Relaxed structures: P4/nmm BiOF(001) on P21/c La2Si2O7(011)

6 cells of BiOF(001) on 1 of La2Si2O7(011), with [110] along [100]; the film is strained by +2.9% and −0.3% in the plane and −1.2% along its normal. The learned potential PET-MAD placed the film on the substrate, for up to three pairs of terminations. DFT then relaxed up to 6 Å on each side of the interface, with the rest of the substrate held and the rest of the film rigid, and the same atoms of each slab alone.

The interface (36 Bi, 36 F, 24 La, 120 O and 24 Si atoms), relaxed in r2SCAN+rVV10:
240
Lattice="5.4243 0 0 -0.0936 15.7818 0 0 0 53.76" pbc="T T F"
La 4.159 8.813 7.107
La 4.361 2.788 7.313
O 2.598 10.458 7.324
O 1.254 2.454 7.54
O -0.059 10.707 7.683
O 0.51 7.665 7.766
O 4.003 0.796 7.926
La 3.93 12.674 8.316
Si 1.398 10.665 8.417
O 2.923 4.249 8.511
O 0.158 4.462 8.583
O 3.037 7.548 8.631
Si 1.486 3.535 8.716
O 5.3 14.545 8.991
Si 1.482 7.847 9.057
O 1.75 12.05 9.149
Si 4.056 15.571 9.173
O 2.789 14.564 9.306
O 1.398 9.43 9.487
La 4.201 5.778 9.958
O 1.453 2.929 10.258
O 0.997 6.945 10.29
O 4.534 12.316 10.403
O 4.272 0.711 10.521
La 1.281 13.653 10.897
O 3.96 10.018 11.477
Si 1.524 3.777 11.645
O 2.748 4.847 11.643
O 3.736 7.356 11.73
Si 4.138 11.605 11.79
O 0.158 4.639 11.924
Si 4.211 0.273 12.072
O -0.082 15.005 12.422
Si 3.972 8.756 12.467
O 2.79 12.223 12.456
O 2.753 15.262 12.498
La 1.401 6.818 12.622
O -0.044 11.924 12.787
O 1.871 2.879 12.936
O 4.497 1.539 13.027
O 5.337 8.669 13.362
O 2.748 8.839 13.57
La 4.075 3.812 13.761
La 1.358 0.878 13.92
La 4.066 13.662 14.194
La 1.349 10.728 14.353
O 2.677 5.701 14.545
O 0.087 5.87 14.752
O 0.927 13.001 15.088
O 3.553 11.661 15.179
O 0.044 2.616 15.328
La 4.023 7.722 15.493
Si 1.452 5.784 15.648
O 2.578 15.059 15.617
O 2.634 2.317 15.659
O -0.011 15.317 15.693
Si 1.214 14.267 16.042
O 5.299 9.881 16.15
Si 1.278 2.92 16.341
O 1.738 7.153 16.448
Si 3.943 10.743 16.444
O 1.448 4.509 16.649
O 2.71 9.691 16.553
La 4.108 0.986 17.133
O 1.217 13.835 17.605
O 0.888 2.108 17.676
O 4.537 7.585 17.719
O 4.113 11.64 17.79
La 1.317 8.707 18.262
O 3.976 5.184 18.745
O 2.715 0.002 18.841
O 3.686 2.54 18.947
Si 1.388 14.732 18.951
Si 4.147 6.773 19.054
O 0.031 15.594 19.245
Si 4.117 11.208 19.353
Si 3.973 3.909 19.747
O 2.79 7.377 19.736
O 5.342 10.158 19.702
O 2.753 10.415 19.778
La 1.401 1.971 19.902
O 5.38 7.077 20.066
O 1.778 13.814 20.216
O 4.404 12.474 20.307
O 5.337 3.823 20.642
O 2.748 3.993 20.85
La 3.982 14.747 21.041
La 1.264 11.813 21.201
La 4.066 8.816 21.474
La 1.349 5.881 21.634
O 2.677 0.854 21.825
O 0.087 1.024 22.032
O 0.927 8.154 22.368
O 3.553 6.814 22.459
O -0.049 13.551 22.608
La 4.023 2.875 22.773
Si 1.449 0.954 22.903
O 2.578 10.213 22.897
O 0.005 10.46 22.969
O 2.492 13.252 23.009
Si 1.22 9.409 23.334
O 5.285 5.077 23.489
O 1.696 2.375 23.601
O 2.719 4.827 23.739
Si 1.147 13.899 23.66
Si 3.912 5.932 23.751
O 1.362 15.504 23.944
La 4.04 11.875 24.441
O 1.163 8.913 24.892
O 4.503 2.65 25.135
O 3.912 6.809 25.124
O 0.654 13.273 25.053
La 1.258 3.933 25.377
O 2.519 10.914 25.971
O 3.359 13.564 26.137
Si 1.256 9.917 26.188
O -0.01 10.922 26.301
O 4.321 0.335 26.404
Si 3.955 1.986 26.492
O 2.359 2.126 26.646
Si 3.999 6.16 26.648
O 5.381 5.339 26.667
O 2.641 5.309 26.866
La 1.391 12.678 27.127
Si 3.855 14.683 27.154
O 1.427 9.112 27.576
La 0.983 0.719 27.805
O 4.825 2.418 27.794
O 4.128 7.253 27.835
La 1.244 6.95 27.858
O 5.226 14.293 27.927
O 2.643 14.929 28.223
F 1.806 2.103 29.82
F 1.791 12.485 29.759
F 0.008 5.403 29.854
F 5.119 0.198 29.987
F 5.123 10.45 30.038
F 2.05 7.542 30.122
Bi 1.981 10.253 30.717
Bi 4.995 2.366 30.782
Bi 4.817 7.627 30.848
Bi 4.923 12.799 30.76
Bi 2.117 5.058 30.9
Bi 2.19 15.545 30.87
O 3.479 11.579 32.008
O 0.784 14.196 32.035
O 3.513 14.215 32.037
O 3.58 1.086 32.105
O 0.869 3.726 32.117
O 3.548 3.724 32.115
O 3.553 6.34 32.127
O 0.763 8.967 32.12
O 3.479 8.964 32.087
O 0.794 11.589 32.093
O 0.867 1.102 32.151
O 0.838 6.336 32.177
Bi 2.227 12.883 33.341
Bi 4.929 15.494 33.346
Bi 2.276 2.408 33.392
Bi 4.829 4.982 33.429
Bi 2.146 7.697 33.383
Bi 4.766 10.267 33.354
F 2.324 10.327 34.22
F 4.657 12.928 34.22
F 1.974 15.466 34.222
F 4.77 2.503 34.288
F 2.399 5.001 34.275
F 4.867 7.738 34.264
F 2.203 2.405 36.087
F 4.899 5.035 36.087
F 2.171 7.665 36.087
F 4.868 10.296 36.087
F 2.14 12.926 36.087
F 4.837 15.556 36.087
Bi 4.917 2.406 36.942
Bi 2.189 5.037 36.942
Bi 4.886 7.667 36.942
Bi 2.158 10.297 36.942
Bi 4.854 12.927 36.942
Bi 2.127 15.558 36.942
O 0.855 1.089 38.218
O 3.568 1.089 38.225
O 0.84 3.719 38.225
O 3.551 3.72 38.218
O 3.537 6.35 38.225
O 0.824 6.35 38.218
O 0.809 8.98 38.225
O 3.52 8.98 38.218
O 0.792 11.611 38.218
O 3.506 11.61 38.225
O 0.778 14.241 38.225
O 3.489 14.241 38.218
Bi 2.208 2.408 39.5
Bi 4.905 5.038 39.5
Bi 2.177 7.668 39.5
Bi 4.873 10.298 39.5
Bi 2.146 12.929 39.5
Bi 4.842 15.559 39.5
F 4.911 2.4 40.355
F 2.183 5.03 40.355
F 4.88 7.661 40.355
F 2.152 10.291 40.355
F 4.849 12.921 40.355
F 2.121 15.552 40.355
F 2.134 2.283 42.172
F 4.83 4.914 42.172
F 2.102 7.544 42.172
F 4.799 10.174 42.172
F 2.071 12.805 42.172
F 4.768 15.435 42.172
Bi 4.952 2.488 43.057
Bi 2.225 5.118 43.057
Bi 4.921 7.749 43.057
Bi 2.193 10.379 43.057
Bi 4.89 13.009 43.057
Bi 2.162 15.639 43.057
O 0.867 1.113 44.332
O 3.577 1.104 44.324
O 0.849 3.734 44.324
O 3.564 3.744 44.332
O 0.836 6.374 44.332
O 3.545 6.364 44.324
O 0.818 8.995 44.324
O 3.533 9.004 44.332
O 0.805 11.634 44.332
O 3.514 11.625 44.324
O 0.787 14.255 44.324
O 3.502 14.265 44.332
Bi 2.296 2.546 45.623
Bi 4.992 5.176 45.623
Bi 2.264 7.806 45.623
Bi 4.961 10.436 45.623
Bi 2.233 13.067 45.623
Bi 4.93 15.697 45.623
F 4.722 2.178 46.453
F 1.994 4.808 46.453
F 4.691 7.439 46.453
F 1.963 10.069 46.453
F 4.66 12.699 46.453
F 1.932 15.329 46.453

The strained slab of P4/nmm BiOF(001) alone (36 Bi, 36 F and 36 O atoms), relaxed in r2SCAN+rVV10:
108
Lattice="5.4243 0 0 -0.0936 15.7818 0 0 0 30.24" pbc="T T F"
F 5.233 0.055 6.894
F 1.893 2.24 6.897
F 5.193 5.311 6.898
F 1.867 7.505 6.896
F 5.168 10.576 6.893
F 1.833 12.768 6.902
Bi 5.058 2.334 7.709
Bi 2.1 5.126 7.741
Bi 5.028 7.596 7.708
Bi 2.073 10.386 7.738
Bi 4.997 12.856 7.708
Bi 2.042 15.645 7.739
O 3.582 1.118 8.984
O 0.848 3.745 9.015
O 3.554 3.753 8.955
O 3.55 6.38 8.983
O 0.819 9.01 9.014
O 3.524 9.015 8.957
O 3.521 11.642 8.984
O 0.787 14.27 9.014
O 3.494 14.277 8.956
O 0.874 1.115 9.063
O 0.841 6.378 9.068
O 0.811 11.636 9.065
Bi 2.312 2.49 10.282
Bi 4.819 4.995 10.282
Bi 2.281 7.752 10.281
Bi 4.79 10.255 10.282
Bi 2.25 13.012 10.28
Bi 4.759 15.517 10.283
F 4.705 2.571 11.154
F 2.415 4.941 11.16
F 4.673 7.832 11.158
F 2.386 10.201 11.163
F 4.642 13.092 11.154
F 2.356 15.461 11.161
F 2.223 2.431 13.005
F 4.919 5.061 13.005
F 2.192 7.691 13.005
F 4.888 10.321 13.005
F 2.16 12.952 13.005
F 4.857 15.582 13.005
Bi 4.937 2.432 13.861
Bi 2.209 5.062 13.861
Bi 4.906 7.693 13.861
Bi 2.178 10.323 13.861
Bi 4.875 12.953 13.861
Bi 2.147 15.584 13.861
O 0.875 1.115 15.136
O 3.588 1.115 15.143
O 0.861 3.745 15.143
O 3.572 3.746 15.136
O 0.844 6.376 15.136
O 3.557 6.376 15.143
O 0.829 9.006 15.143
O 3.54 9.006 15.136
O 0.812 11.637 15.136
O 3.526 11.636 15.143
O 0.798 14.267 15.143
O 3.509 14.267 15.136
Bi 2.228 2.434 16.419
Bi 4.925 5.064 16.419
Bi 2.197 7.694 16.419
Bi 4.894 10.324 16.419
Bi 2.166 12.955 16.419
Bi 4.862 15.585 16.419
F 4.931 2.426 17.273
F 2.204 5.056 17.273
F 4.9 7.687 17.273
F 2.172 10.317 17.273
F 4.869 12.947 17.273
F 2.141 15.578 17.273
F 2.154 2.309 19.09
F 4.85 4.94 19.09
F 2.123 7.57 19.09
F 4.819 10.2 19.09
F 2.091 12.831 19.09
F 4.788 15.461 19.09
Bi 4.973 2.514 19.975
Bi 2.245 5.144 19.975
Bi 4.941 7.775 19.975
Bi 2.214 10.405 19.975
Bi 4.91 13.035 19.975
Bi 2.182 15.665 19.975
O 3.597 1.13 21.242
O 0.869 3.76 21.242
O 3.566 6.39 21.242
O 0.838 9.021 21.242
O 3.535 11.651 21.242
O 0.807 14.281 21.242
O 0.888 1.139 21.251
O 3.584 3.77 21.251
O 0.856 6.4 21.251
O 3.553 9.03 21.251
O 0.825 11.66 21.251
O 3.522 14.291 21.251
Bi 2.316 2.572 22.541
Bi 5.012 5.202 22.541
Bi 2.285 7.832 22.541
Bi 4.981 10.463 22.541
Bi 2.253 13.093 22.541
Bi 4.95 15.723 22.541
F 4.742 2.204 23.372
F 2.015 4.834 23.372
F 4.711 7.465 23.372
F 1.983 10.095 23.372
F 4.68 12.725 23.372
F 1.952 15.355 23.372
